Relaxed point defects in MgSnAsP (I212121)

Each is one defect in a periodic cell, named by the atoms that it adds and removes. Nearby atoms may have rearranged, and its site needn't be the most stable one. Unless it was free, the lattice is the bulk crystal's, which may come from another functional.

Mg in place of one P atom (As12Mg13P11Sn12, charge +1), loosely relaxed in r2SCAN:
48
Lattice="-2.9772 -9.0398 -5.8563 2.9772 -9.0398 5.8563 -11.9088 0 0" pbc="T T T"
P -10.444 -9.028 -5.828
Sn -11.886 -10.562 -4.414
Sn -5.972 -10.579 -4.429
Mg -8.918 -7.519 -4.442
Mg -3.282 -7.931 -4.242
As -4.437 -5.959 -2.982
As -10.421 -12.115 -2.943
As -4.376 -12.016 -2.95
As -7.456 -9.061 -2.936
As -13.35 -9.032 -2.901
As -10.238 -6.015 -2.791
Sn -11.799 -13.932 -1.616
Sn -5.923 -13.478 -1.445
Mg -8.926 -10.641 -1.396
Sn -5.934 -7.616 -1.409
Sn -11.858 -7.489 -1.418
Mg -2.937 -4.431 -1.374
Mg -2.87 -10.576 -1.348
Mg -8.84 -4.488 -1.286
P -10.406 -9.047 -0.056
P -4.49 -15.019 -0.037
P -1.391 -12.246 -0.035
P -7.408 -12.098 0.042
P -4.418 -9.034 0.009
P -7.365 -6.11 0.01
P -1.55 -6.076 -0.038
P -10.41 -2.927 -0.021
P -4.496 -2.938 -0.036
Mg 0.267 -13.742 1.245
Sn -8.782 -13.826 1.344
Mg -0.064 -4.472 1.251
Sn -3.078 -13.517 1.391
Mg -5.987 -10.499 1.423
Mg 0.02 -10.536 1.363
Sn -8.962 -7.56 1.372
Mg -5.934 -4.499 1.367
Sn -3.007 -7.511 1.462
As 1.351 -6.031 2.703
As -10.3 -12.092 2.846
As -1.459 -9.026 2.894
As -4.51 -12.005 2.951
As -7.401 -8.906 2.988
As -4.503 -5.957 2.974
Sn -8.884 -10.508 4.394
Sn -2.991 -10.469 4.406
Mg -0.009 -7.468 4.387
Mg -5.963 -7.402 4.578
P 1.392 -9.124 5.749

Mg in place of one P atom (As12Mg13P11Sn12, charge +3), relaxed in r2SCAN:
48
Lattice="-2.9772 -9.0398 -5.8563 2.9772 -9.0398 5.8563 -11.9088 0 0" pbc="T T T"
Sn -11.991 -10.459 -4.446
Mg -8.958 -7.488 -4.396
Sn -5.942 -10.515 -4.301
Mg -3.243 -7.683 -4.302
As -10.423 -11.93 -2.935
As -7.485 -9.005 -2.861
As -1.52 -8.947 -2.877
As -10.421 -5.921 -2.943
As -4.481 -5.913 -2.894
As -4.445 -12.013 -2.808
Sn -12.254 -13.206 -1.665
Sn -5.997 -13.516 -1.361
Sn -5.992 -7.457 -1.386
Sn -11.84 -7.444 -1.434
Mg -8.986 -4.419 -1.389
Mg -2.961 -4.431 -1.375
Mg -8.974 -10.486 -1.312
Mg -3.054 -10.417 -1.279
Mg -9.187 -16.129 -0.867
P -7.625 -12.182 0.004
P -7.48 -5.955 -0.008
P -1.444 -5.968 -0.008
P -10.463 -2.937 0.037
P -1.545 -0.099 -0.032
P -4.515 -14.951 0.086
P -1.538 -11.979 0.108
P -10.423 -8.908 0.065
P -4.557 -8.91 0.187
P -4.429 -3.003 0.164
Sn -9.147 -13.831 1.245
Mg -6.268 -10.6 1.345
Mg 0.02 -10.447 1.438
Sn -8.914 -7.423 1.432
Sn -2.885 -7.397 1.417
Sn -3.072 -13.46 1.493
Mg -6.01 -4.538 1.478
Mg -0.037 -4.432 1.456
As -10.461 -12.1 2.812
As -4.531 -11.847 3
As -1.479 -8.974 3.007
As -4.553 -6.071 3.048
As 1.41 -6.041 2.995
Mg -4.79 -8.883 3.12
As -7.454 -8.812 3.158
Sn -8.974 -10.612 4.389
Sn -2.844 -10.587 4.579
Mg -0.068 -7.483 4.613
P -4.511 -8.999 5.821

Mg in place of one P atom (As12Mg13P11Sn12, charge +5), relaxed in r2SCAN:
48
Lattice="-2.9772 -9.0398 -5.8563 2.9772 -9.0398 5.8563 -11.9088 0 0" pbc="T T T"
Sn -11.881 -10.535 -4.481
Mg -8.853 -7.578 -4.52
Sn -5.975 -10.671 -4.402
Mg -3.37 -8.01 -4.16
As -10.369 -12.062 -2.979
As -7.432 -9.077 -2.972
As -4.461 -5.968 -2.958
As -4.363 -12.041 -2.895
As -13.343 -9.064 -2.922
As -10.303 -6.128 -2.901
Sn -12.289 -13.328 -1.934
Sn -5.897 -13.566 -1.477
Mg -8.967 -10.503 -1.411
Mg -2.936 -10.497 -1.35
Sn -5.957 -7.645 -1.413
Sn -11.942 -7.499 -1.403
Mg -8.861 -4.497 -1.382
Mg -2.938 -4.527 -1.262
P -7.414 -12.059 -0.104
P -10.391 -8.949 -0.071
P -7.396 -6.085 -0.071
P -1.612 -0.155 -0.068
P -4.488 -15.045 -0.043
P -4.404 -8.973 0.014
P -1.492 -6.083 0.036
P -10.391 -2.987 -0.011
P -4.481 -3.042 0.008
P -7.336 -0.112 0.021
P -1.418 -12.178 0.056
Mg -5.936 -10.499 1.319
Sn -8.892 -7.52 1.333
Mg -5.964 -4.576 1.337
Mg -0.047 -4.483 1.327
Sn -3.155 -13.577 1.432
Mg 0.077 -10.383 1.353
Mg 0.1 -13.581 1.474
Sn -2.978 -7.51 1.49
Sn -8.432 -13.285 1.732
As 1.373 -6.159 2.831
As -10.38 -12.029 2.921
As -4.528 -11.992 2.914
As -1.463 -9.057 2.918
As -7.451 -9.04 2.875
As -4.507 -5.976 2.948
Mg -5.645 -7.856 4.232
Sn -2.909 -10.603 4.402
Sn -8.838 -10.47 4.506
Mg -0.069 -7.575 4.49

Mg in place of one P atom (As12Mg13P11Sn12, charge -1), loosely relaxed in r2SCAN:
48
Lattice="-2.9772 -9.0398 -5.8563 2.9772 -9.0398 5.8563 -11.9088 0 0" pbc="T T T"
Sn -11.88 -10.596 -4.428
Sn -5.932 -10.496 -4.388
Mg -8.907 -7.539 -4.449
Mg -3.03 -7.623 -4.291
As -4.37 -12.022 -2.952
As -10.446 -12.167 -2.924
As -7.518 -9.098 -2.887
As -13.331 -9.043 -2.906
As -10.312 -6.04 -2.894
As -4.459 -5.925 -2.906
Sn -11.847 -13.925 -1.521
Sn -5.958 -13.485 -1.463
Mg -2.942 -10.52 -1.355
Sn -6.007 -7.563 -1.412
Sn -11.784 -7.545 -1.429
Mg -8.98 -4.461 -1.365
Mg -2.831 -4.403 -1.392
Mg -8.944 -10.72 -1.349
P -1.495 -6.13 -0.076
P -10.467 -2.838 -0.062
P -4.492 -15.004 -0.042
P -1.437 -12.146 -0.031
P -10.35 -9.059 0.009
P -4.524 -9.043 0.019
P -7.448 -6.03 -0.015
P -4.395 -2.937 -0.007
P -7.397 -0.07 0.016
P -1.543 -17.96 0.071
P -7.531 -12.278 0.076
Sn -8.905 -14.369 0.945
Mg -0.047 -4.461 1.215
Mg 0.206 -13.566 1.344
Sn -3.074 -13.507 1.391
Mg -6.121 -10.557 1.422
Sn -8.92 -7.52 1.423
Sn -2.988 -7.545 1.401
Mg -5.918 -4.496 1.354
Mg 0.116 -10.545 1.48
As 1.33 -6.018 2.728
As -10.105 -12.197 2.816
As -4.532 -12.008 2.932
As -1.456 -9.037 2.907
As -4.454 -5.999 2.896
As -7.359 -8.857 3.038
Sn -2.952 -10.542 4.408
Sn -9.026 -10.379 4.403
Mg -0.022 -7.464 4.417
Mg -5.818 -7.385 4.613

Mg in place of one P atom (As12Mg13P11Sn12, charge +2, atomic moments summing to 0.5 μB), loosely relaxed in r2SCAN:
48
Lattice="-2.9772 -9.0398 -5.8563 2.9772 -9.0398 5.8563 -11.9088 0 0" pbc="T T T"
Sn -11.981 -10.487 -4.4
Mg -8.967 -7.483 -4.42
Sn -5.96 -10.493 -4.311
Mg -3.253 -7.633 -4.319
As -10.456 -11.98 -2.903
As -7.504 -8.997 -2.864
As -1.542 -8.929 -2.898
As -10.366 -5.947 -2.867
As -4.507 -5.903 -2.882
As -4.457 -12.003 -2.832
Sn -11.893 -13.606 -1.392
Sn -5.981 -13.522 -1.368
Mg -8.997 -10.516 -1.351
Sn -11.864 -7.465 -1.418
Sn -6.005 -7.466 -1.378
Mg -2.973 -4.418 -1.39
Mg -3 -10.473 -1.289
Mg -8.942 -4.402 -1.344
Mg -9.314 -16.024 -0.917
P -7.548 -17.998 -0.04
P -7.606 -12.171 -0.005
P -1.486 -12.07 0.019
P -7.481 -5.985 0.027
P -1.466 -5.959 -0.016
P -10.462 -2.913 0.028
P -1.564 -0.061 -0.034
P -4.504 -14.95 0.085
P -10.449 -8.95 0.052
P -4.444 -2.971 0.135
P -4.542 -8.932 0.168
Sn -9.058 -13.801 1.339
Mg -6.27 -10.583 1.343
Mg -0.036 -10.512 1.398
Sn -9.001 -7.423 1.442
Sn -2.899 -7.4 1.408
Mg -0.028 -4.417 1.437
Sn -3.039 -13.421 1.463
Mg -6.024 -4.492 1.477
As -10.444 -12.072 2.832
As 1.387 -5.973 2.946
As -4.535 -11.834 2.99
As -1.481 -8.972 2.985
As -4.563 -6.052 3.036
As -7.482 -8.797 3.13
Mg -4.838 -8.846 3.137
Sn -8.972 -10.573 4.409
Mg -0.043 -7.439 4.533
Sn -2.878 -10.536 4.578

Mg in place of one P atom (As12Mg13P11Sn12, charge +4, atomic moments summing to 0.4 μB), relaxed in r2SCAN:
48
Lattice="-2.9772 -9.0398 -5.8563 2.9772 -9.0398 5.8563 -11.9088 0 0" pbc="T T T"
Sn -11.894 -10.559 -4.454
Mg -8.879 -7.555 -4.493
Sn -5.966 -10.633 -4.4
Mg -3.29 -7.961 -4.218
As -10.337 -12.047 -2.964
As -7.432 -9.052 -2.964
As -4.428 -5.976 -2.967
As -4.377 -12.037 -2.9
As -13.343 -9.07 -2.903
As -10.341 -6.068 -2.933
Sn -12.164 -13.388 -1.814
Sn -5.919 -13.542 -1.467
Mg -8.918 -10.515 -1.391
Mg -2.947 -10.511 -1.35
Sn -5.941 -7.621 -1.418
Sn -11.898 -7.499 -1.423
Mg -8.897 -4.49 -1.404
Mg -2.928 -4.51 -1.286
P -7.417 -12.071 -0.059
P -10.387 -8.968 -0.055
P -7.414 -6.073 -0.078
P -1.585 -0.139 -0.07
P -4.49 -15.039 -0.042
P -4.424 -8.986 0.022
P -1.476 -6.089 0.026
P -10.399 -2.987 -0.008
P -4.47 -3.022 0.014
P -7.35 -0.116 0.043
P -1.437 -12.155 0.067
Sn -8.893 -7.527 1.346
Mg -5.962 -4.569 1.336
Mg -0.039 -4.478 1.342
Sn -3.129 -13.581 1.437
Mg 0.189 -13.644 1.362
Mg -5.957 -10.517 1.357
Mg 0.057 -10.406 1.371
Sn -8.718 -13.476 1.505
Sn -2.977 -7.518 1.476
As 1.402 -6.125 2.846
As -10.41 -12.008 2.934
As -4.511 -12.002 2.922
As -7.441 -9.018 2.907
As -1.465 -9.044 2.927
As -4.502 -5.984 2.945
Mg -5.679 -7.801 4.299
Sn -2.914 -10.591 4.41
Sn -8.857 -10.508 4.465
Mg -0.049 -7.56 4.484

Mg in place of one As atom (As11Mg13P12Sn12, charge +1), loosely relaxed in r2SCAN:
48
Lattice="-2.9772 -9.0398 -5.8563 2.9772 -9.0398 5.8563 -11.9088 0 0" pbc="T T T"
Mg -3.133 -7.258 -4.696
Sn -6.037 -10.546 -4.35
Mg -2.789 -10.528 -4.413
Sn -11.95 -10.332 -4.411
Mg -8.969 -7.509 -4.436
As -10.417 -11.926 -2.969
As -7.484 -9.002 -2.865
As -10.632 -6.289 -2.854
As -4.392 -5.993 -2.868
As -4.314 -11.905 -2.833
Sn -11.873 -13.487 -1.496
Mg -9.032 -4.734 -1.46
Sn -12.333 -7.871 -1.394
Sn -5.941 -7.498 -1.392
Sn -5.889 -13.553 -1.326
Mg -8.934 -10.562 -1.306
Mg -2.904 -4.518 -1.291
Mg -2.769 -10.287 -1.197
P -10.374 -14.966 -0.074
P -10.387 -3.013 -0.101
P -1.433 -12.065 0.003
P -10.411 -8.958 -0.024
P -7.427 -6.031 0.027
P -4.446 -2.969 0.008
P -1.4 -0.138 0.015
P -4.401 -15.022 0.074
P -7.398 -12.099 0.07
P -4.425 -8.905 0.069
P -1.477 -6.055 0.089
Mg -5.881 -10.541 1.399
Mg 0.073 -10.501 1.356
Sn -8.941 -7.523 1.406
Mg 0.051 -4.597 1.39
Mg -5.982 -4.442 1.395
Sn -8.886 -13.634 1.476
Sn -2.931 -13.503 1.476
Sn -2.958 -7.434 1.535
As 1.438 -12.1 2.875
As -1.448 -9.056 2.934
As -7.355 -8.976 2.886
As -4.519 -12.108 2.98
As 1.495 -6.042 2.977
As -4.463 -5.89 2.98
Sn -8.848 -10.616 4.199
Sn -2.972 -10.564 4.419
Mg -5.895 -7.504 4.476
Mg 0.003 -7.546 4.489
P -4.406 -9.05 5.814

Mg in place of one As atom (As11Mg13P12Sn12, charge +3), loosely relaxed in r2SCAN:
48
Lattice="-2.9772 -9.0398 -5.8563 2.9772 -9.0398 5.8563 -11.9088 0 0" pbc="T T T"
P -10.392 -9.013 -5.824
Mg -8.872 -7.498 -4.491
Sn -6.098 -10.549 -4.391
Mg -2.827 -10.483 -4.249
Sn -11.885 -10.256 -4.218
As -4.455 -12.117 -3.018
As -10.406 -11.992 -2.955
As -10.374 -5.991 -2.965
As -7.504 -9.016 -2.875
As -4.429 -6.004 -2.849
Sn -11.9 -13.518 -1.499
Sn -5.944 -13.65 -1.359
Mg -8.902 -10.61 -1.354
Sn -5.965 -7.528 -1.411
Sn -11.729 -7.449 -1.356
Mg -2.946 -4.479 -1.364
Mg -8.892 -4.514 -1.323
Mg -3.257 -10.834 -1.054
P -10.364 -14.971 -0.076
P -1.523 -6.159 -0.084
P -4.37 -15.013 0.038
P -7.377 -12.106 0.014
P -1.441 -12.114 0.032
P -10.373 -9.031 0.015
P -4.451 -8.957 0.021
P -7.428 -6.064 0.025
P -4.484 -2.967 -0.023
P -10.373 -2.881 0.035
P -1.399 -0.13 0.072
Mg -0.196 -16.234 1.151
Mg 0.06 -4.648 1.265
Sn -8.936 -13.522 1.416
Mg -5.948 -10.518 1.392
Mg -0.016 -10.503 1.379
Sn -8.911 -7.508 1.446
Mg -5.97 -4.478 1.371
Sn -2.954 -13.528 1.513
Sn -2.932 -7.564 1.492
As 1.441 -12.041 2.892
As -7.371 -8.989 2.915
As -4.453 -5.979 2.885
As 1.457 -6.044 2.939
As -4.517 -12.027 2.951
As -1.437 -9.057 2.993
Sn -8.864 -10.577 4.276
Sn -3.016 -10.531 4.449
Mg -5.887 -7.501 4.462
Mg 0.038 -7.544 4.506

Mg in place of one As atom (As11Mg13P12Sn12, charge +5), relaxed in r2SCAN:
48
Lattice="-2.9772 -9.0398 -5.8563 2.9772 -9.0398 5.8563 -11.9088 0 0" pbc="T T T"
P -4.343 -9.175 -5.748
Mg -8.884 -7.57 -4.483
Sn -6.107 -10.528 -4.366
Mg -2.897 -10.62 -4.306
As -4.493 -12.098 -2.967
As -10.448 -6.044 -3.042
As -7.457 -8.952 -2.862
As -10.404 -11.975 -2.825
As -4.416 -5.948 -2.815
Sn -11.961 -13.568 -1.456
Mg -8.856 -4.631 -1.471
Sn -5.933 -7.47 -1.378
Mg -2.95 -4.403 -1.352
Sn -5.966 -13.654 -1.315
Mg -8.847 -10.469 -1.338
Sn -11.641 -7.218 -1.148
Mg -3.317 -10.852 -0.982
P -10.385 -14.96 -0.045
P -7.414 -12.077 0
P -1.453 -12.111 0.044
P -10.365 -8.954 0.045
P -4.452 -8.926 0.04
P -1.584 -6.094 -0.039
P -10.462 -2.981 -0.04
P -4.497 -2.944 0.006
P -4.408 -15.024 0.076
P -7.426 -6.021 0.05
Sn -8.543 -1.799 1.09
Mg -0.27 -16.169 1.151
Mg -0.018 -10.482 1.336
Sn -8.975 -13.468 1.41
Mg -5.956 -10.512 1.359
Mg -0.026 -4.702 1.408
Mg -5.929 -4.489 1.408
Sn -2.962 -13.542 1.518
Sn -2.953 -7.558 1.527
Sn -8.872 -7.486 1.487
As -4.523 -12.019 2.909
As 1.419 -11.995 2.886
As -7.317 -8.973 2.907
As -4.46 -5.988 2.938
As -1.381 -9.019 2.966
As 1.454 -6.085 2.978
Sn -8.889 -10.499 4.207
Sn -2.927 -10.567 4.331
Mg -5.934 -7.475 4.48
Mg 0.015 -7.543 4.571
P -4.401 -9.055 5.771

Mg in place of one As atom (As11Mg13P12Sn12, charge -1), loosely relaxed in r2SCAN:
48
Lattice="-2.9772 -9.0398 -5.8563 2.9772 -9.0398 5.8563 -11.9088 0 0" pbc="T T T"
Mg -2.92 -7.523 -4.863
Mg -8.878 -7.383 -4.612
Sn -5.971 -10.505 -4.481
Sn -12.242 -10.167 -4.514
As -10.479 -11.763 -3.178
As -7.492 -8.983 -3.022
As -10.52 -6.148 -2.975
As -4.306 -11.765 -2.861
As -3.632 -6.96 -2.514
Mg -2.623 -9.483 -1.762
Sn -5.96 -13.507 -1.581
Sn -11.863 -13.308 -1.639
Mg -8.911 -4.607 -1.567
Mg -8.948 -10.5 -1.451
Sn -12.125 -7.707 -1.405
Sn -5.846 -7.708 -1.437
Mg -2.829 -4.719 -1.362
P -1.467 -11.72 -0.321
P -10.402 -14.835 -0.164
P -10.342 -2.943 -0.193
P -4.351 -14.764 -0.06
Mg -4.009 -11.699 -0.082
P -7.323 -6.06 -0.12
P -4.378 -3.001 -0.139
P -7.37 -12.005 -0.036
P -10.303 -8.905 -0.025
P -4.467 -9.126 0.218
P -1.32 -5.999 0.213
Mg 0.056 -10.417 1.275
Mg -6.016 -4.345 1.251
Sn -2.359 -13.718 1.423
Sn -8.887 -13.533 1.393
Sn -8.866 -7.438 1.373
Mg 0.12 -4.31 1.41
Sn -2.927 -7.465 1.472
Mg -6.076 -10.527 1.695
As -4.28 -12.199 2.749
As 1.375 -12.097 2.82
As -4.557 -5.907 2.808
As -1.427 -8.998 2.925
As -10.381 -5.915 2.877
As -7.501 -8.919 3.041
Sn -9.01 -10.611 4.33
Sn -2.972 -10.55 4.342
Mg -0.003 -7.401 4.411
Mg -5.88 -7.444 4.467
P 1.445 -9.093 5.729
P -4.4 -9.027 5.775

Mg in place of one As atom (As11Mg13P12Sn12, charge -3), loosely relaxed in r2SCAN:
48
Lattice="-2.9772 -9.0398 -5.8563 2.9772 -9.0398 5.8563 -11.9088 0 0" pbc="T T T"
Sn -12.296 -10.201 -4.481
Mg -8.919 -7.508 -4.523
Sn -5.979 -10.561 -4.439
As -10.529 -11.726 -3.071
As -7.339 -8.918 -2.971
As -3.167 -6.847 -2.992
As -10.531 -6.154 -2.963
As -4.246 -11.772 -2.798
Mg -2.811 -9.294 -2.126
Sn -11.874 -13.366 -1.558
Sn -5.678 -7.2 -1.636
Sn -5.893 -13.513 -1.467
Sn -12.271 -7.696 -1.532
Mg -8.922 -4.593 -1.522
Mg -8.92 -10.381 -1.428
Mg -2.836 -4.752 -1.441
P -10.188 -14.837 -0.37
P -4.438 -3.086 -0.123
P -10.378 -3.008 -0.128
P -7.373 -11.968 -0.037
Mg -3.808 -11.495 -0.004
P -4.425 -8.955 0.014
P -10.406 -8.877 -0.02
P -7.51 -6.066 0.034
P -4.413 -14.888 0.08
P -1.405 -12.122 0.089
P -1.336 -5.995 0.166
Mg -11.511 -16.746 0.623
Sn -8.865 -13.559 1.349
Mg 0.048 -10.434 1.309
Mg -6.143 -4.375 1.313
Sn -2.906 -7.461 1.436
Mg -6.113 -10.285 1.512
Sn -9.061 -7.384 1.463
Mg 0.084 -4.37 1.465
Sn -2.549 -13.95 1.76
As -4.469 -12.028 2.702
As 1.402 -12.123 2.794
As -4.472 -5.871 2.79
As -1.446 -9.005 2.954
As -7.574 -8.884 3.074
As 1.378 -5.924 3.073
Sn -8.983 -10.701 4.32
Sn -3.011 -10.588 4.345
Mg -5.737 -7.506 4.344
Mg -0.064 -7.494 4.567
P 1.469 -9.206 5.731
P -4.429 -9.077 5.807

Mg in place of one As atom (As11Mg13P12Sn12, charge +2, atomic moments summing to 0.6 μB), loosely relaxed in r2SCAN:
48
Lattice="-2.9772 -9.0398 -5.8563 2.9772 -9.0398 5.8563 -11.9088 0 0" pbc="T T T"
P -10.382 -9.023 -5.831
Sn -6.075 -10.536 -4.373
Mg -8.922 -7.469 -4.448
Mg -2.807 -10.509 -4.314
Sn -11.901 -10.325 -4.289
As -4.413 -12.07 -2.976
As -10.39 -11.98 -2.945
As -7.498 -9.002 -2.871
As -10.463 -6.079 -2.89
As -4.418 -5.983 -2.847
Sn -11.878 -13.522 -1.488
Sn -12.04 -7.687 -1.519
Sn -5.955 -7.512 -1.404
Mg -8.927 -4.594 -1.384
Sn -5.929 -13.614 -1.343
Mg -8.921 -10.573 -1.321
Mg -2.922 -4.49 -1.319
Mg -3.141 -10.708 -1.094
P -10.356 -14.97 -0.054
P -7.383 -12.092 0.031
P -1.421 -12.098 0.032
P -10.408 -8.986 -0.026
P -4.436 -8.931 0.039
P -1.497 -6.117 -0.022
P -7.419 -6.048 0.033
P -4.469 -2.957 -0.006
P -10.379 -2.937 -0.028
P -4.38 -15.006 0.06
P -1.388 -0.127 0.058
Mg -0.173 -16.252 1.18
Mg 0.07 -4.654 1.284
Mg -5.924 -10.516 1.394
Mg 0.036 -10.485 1.37
Sn -8.947 -7.517 1.404
Mg -5.957 -4.475 1.386
Sn -8.89 -13.56 1.453
Sn -2.945 -13.506 1.506
Sn -2.925 -7.5 1.497
As 1.44 -12.062 2.885
As -7.376 -8.97 2.891
As -4.458 -5.962 2.932
As -4.516 -12.038 2.967
As -1.436 -9.047 2.975
As 1.475 -6.041 2.956
Sn -8.857 -10.584 4.237
Sn -2.995 -10.529 4.443
Mg -5.9 -7.513 4.477
Mg 0.026 -7.534 4.507

Mg in place of one As atom (As11Mg13P12Sn12, charge +4, atomic moments summing to 0.4 μB), relaxed in r2SCAN:
48
Lattice="-2.9772 -9.0398 -5.8563 2.9772 -9.0398 5.8563 -11.9088 0 0" pbc="T T T"
Sn -11.803 -10.5 -4.464
Mg -8.871 -7.553 -4.498
Sn -6.097 -10.543 -4.378
Mg -2.811 -10.531 -4.277
As -4.461 -12.094 -2.994
As -10.408 -6.03 -3.016
As -10.398 -11.985 -2.899
As -7.483 -8.993 -2.864
As -4.421 -5.988 -2.842
Sn -11.914 -13.546 -1.48
Sn -5.946 -7.507 -1.398
Mg -8.871 -4.573 -1.404
Mg -2.959 -4.439 -1.369
Sn -5.949 -13.641 -1.348
Mg -8.89 -10.546 -1.344
Sn -11.648 -7.267 -1.187
Mg -3.27 -10.829 -1.025
P -10.37 -14.973 -0.059
P -4.392 -15.021 0.047
P -7.395 -12.09 0.007
P -1.441 -12.118 0.033
P -10.377 -8.988 0.046
P -4.448 -8.939 0.036
P -7.433 -6.054 0.03
P -1.561 -6.104 -0.042
P -10.421 -2.972 -0.047
P -4.499 -2.957 -0.006
P -1.387 -0.143 0.085
Mg -0.218 -16.227 1.153
Mg 0.027 -4.651 1.336
Sn -8.956 -13.496 1.41
Mg -5.952 -10.514 1.374
Mg -0.036 -10.493 1.365
Mg -5.967 -4.489 1.371
Sn -2.951 -13.546 1.501
Sn -2.947 -7.557 1.521
Sn -8.883 -7.502 1.483
As -4.516 -12.034 2.913
As 1.424 -12.019 2.881
As -7.34 -8.987 2.925
As -4.463 -5.969 2.907
As -1.424 -9.039 2.996
As 1.46 -6.058 2.958
Sn -8.877 -10.554 4.243
Sn -2.994 -10.562 4.4
Mg -5.894 -7.485 4.471
Mg 0.037 -7.544 4.537
P -4.425 -9.039 5.831

Sn in place of one Mg atom (As32Mg31P32Sn33, charge +2), relaxed in r2SCAN:
128
Lattice="-11.9088 0 11.7126 11.9088 0 11.7126 0 12.0531 11.7126" pbc="T T T"
Sn -3.006 1.454 4.461
Mg 0.059 4.57 4.541
P -1.485 0.049 5.887
P 4.453 0.049 5.864
P 1.484 2.973 5.888
Sn -0.001 1.511 7.34
As -4.422 0.017 8.793
As 1.526 0.005 8.799
As -1.527 3.017 8.801
As 4.422 3.004 8.789
As 1.518 6.041 8.795
Mg -8.891 1.475 10.314
Mg 8.894 1.546 10.305
Sn -5.94 4.519 10.274
Sn 0.003 4.524 10.277
Mg 2.993 7.526 10.341
Mg -2.975 1.513 10.362
Mg 2.974 1.509 10.359
Mg -2.962 7.536 10.355
P -4.465 3.07 11.725
P 1.486 3.067 11.716
P 7.42 3.062 11.696
P -1.488 5.976 11.717
P 4.474 5.983 11.724
P 1.482 9.085 11.711
Mg -5.929 1.5 13.093
Mg -0.001 1.511 13.091
Mg 5.929 1.522 13.086
Mg 0 7.515 13.087
Sn -8.917 4.547 13.224
Sn -2.971 4.524 13.165
Sn 2.977 4.521 13.152
Sn -2.992 10.533 13.221
As 1.452 0.002 14.641
As 7.388 0.011 14.643
As -7.389 3.015 14.646
As -1.452 3.02 14.642
As 4.499 3.028 14.642
As -4.503 6.033 14.633
As 1.455 6.023 14.637
As -1.445 9.028 14.647
As 10.428 3.062 14.686
As 7.428 6.002 14.656
As 4.485 9.069 14.658
As 1.483 12.013 14.686
Sn -2.977 1.51 16.114
Sn 2.979 1.511 16.112
Sn -2.989 7.525 16.136
Sn 2.969 7.525 16.123
Sn -8.919 7.553 16.138
Sn -8.903 1.569 16.174
Mg -5.941 4.542 16.212
Mg -0.001 4.523 16.194
Mg 5.948 4.512 16.205
Mg -5.966 10.538 16.211
Mg 5.964 10.56 16.208
Mg -0.059 10.507 16.252
P -1.491 0.051 17.558
P 4.471 0.064 17.563
P -4.47 2.959 17.561
P 1.495 2.971 17.556
P 7.456 2.973 17.579
P -7.445 6.082 17.574
P -1.487 6.075 17.568
P 4.469 6.081 17.567
P 10.411 6.083 17.58
P -4.463 8.995 17.572
P 1.5 8.991 17.577
P 7.443 8.99 17.567
Mg -2.995 4.53 18.927
Mg 2.979 4.52 18.932
Sn -5.951 1.517 19.019
Sn 0.002 1.511 18.973
Sn 5.951 1.504 19.022
Mg -8.924 4.54 18.967
Mg 8.935 4.53 18.97
Sn -5.954 7.538 19.014
Sn -0.007 7.532 19.014
Sn 5.955 7.536 19.014
Mg -2.985 10.536 18.968
Mg 2.974 10.545 18.967
As 1.541 0.03 20.469
As -1.537 2.995 20.464
As 4.434 3.032 20.5
As -4.428 6.036 20.494
As 1.529 6.017 20.506
As 7.479 6.046 20.511
As -7.479 9.04 20.496
As -1.516 9.034 20.505
As 4.43 9.029 20.507
As 10.383 9.06 20.51
As 7.475 12.041 20.494
Sn -0.061 4.528 21.936
Sn -11.843 10.546 21.939
Sn -5.971 4.539 21.959
Sn -5.936 10.534 21.964
Sn -0.003 10.551 21.988
Sn 5.941 10.557 21.983
Mg -2.99 7.548 22.051
Mg 2.964 7.54 22.066
P 1.486 3.045 23.421
P -1.48 5.988 23.42
P 4.441 5.958 23.422
P -4.471 9.089 23.437
P 1.489 9.099 23.427
P 7.467 9.119 23.421
P -7.417 12.011 23.415
P -1.486 12.007 23.429
P 4.464 12.004 23.433
P 10.426 12.033 23.419
Sn -3.015 4.546 24.798
Mg -5.952 7.535 24.819
Mg 5.954 7.54 24.792
Mg -0.001 7.56 24.797
Sn -8.891 10.526 24.802
Sn 0.001 1.511 24.862
Sn -2.976 10.552 24.866
Sn 2.971 10.552 24.875
As 4.503 9.046 26.347
As 1.444 6.051 26.362
As -1.452 9.051 26.351
As -4.497 12.046 26.357
Sn -2.966 7.547 27.835
Mg 0.003 10.552 27.907
P 1.489 9.002 29.284
Mg 2.997 10.548 30.643
Mg -2.975 10.552 30.644
Sn 0.008 7.543 30.73
